Relaxed surfaces of AlFe2Co (F-43m)

Miller indices refer to the conventional cell with roughly a = 5.7 Å. A slab's termination, or an adsorbate's site, needn't be the most stable one. Unless it was free, the lattice is the bulk crystal's, which may come from another functional.

A (110) slab with C added as an adsorbate (Al10CCo10Fe20, net moment 64 μB), relaxed in r2SCAN with the first 24 atoms held:
41
Lattice="4.0402 5.7137 0 -4.0402 5.7137 0 0 0 22.2204" pbc="T T F"
Al 0 5.688 5.732
Fe -2.02 7.147 5.653
Fe 2.02 7.147 5.653
Al 0 11.402 5.732
Co -2.02 4.269 5.882
Co 2.02 4.269 5.882
Fe 0 2.892 5.956
Fe 0 8.606 5.956
Co 0 1.418 7.829
Fe 0 4.305 7.832
Fe -2.02 5.745 7.8
Fe 2.02 5.745 7.8
Co 0 7.132 7.829
Fe 0 10.018 7.832
Al -2.02 8.555 7.856
Al 2.02 8.555 7.856
Fe 0 2.837 9.86
Co -2.02 4.287 9.86
Co 2.02 4.287 9.86
Al 0 5.706 9.86
Fe -2.02 7.121 9.86
Fe 2.02 7.121 9.86
Fe 0 8.55 9.86
Al 0 11.42 9.86
Fe 2.02 5.693 11.817
Al -2.02 8.521 11.838
Co -0.022 1.41 11.925
Al -2.02 2.861 11.896
Fe 0.006 4.296 11.943
Fe -2.02 5.783 11.854
Co 0.022 7.124 11.925
Fe -0.006 10.009 11.943
Co 2.02 4.234 13.77
Co -2.02 4.506 13.825
Fe -0.051 2.834 13.871
Fe 2.02 6.852 13.917
Fe 0.051 8.547 13.871
Fe -2.02 7.196 14.001
Al -0.023 5.66 14.067
Al 0.023 11.374 14.067
C 2.02 8.564 14.397
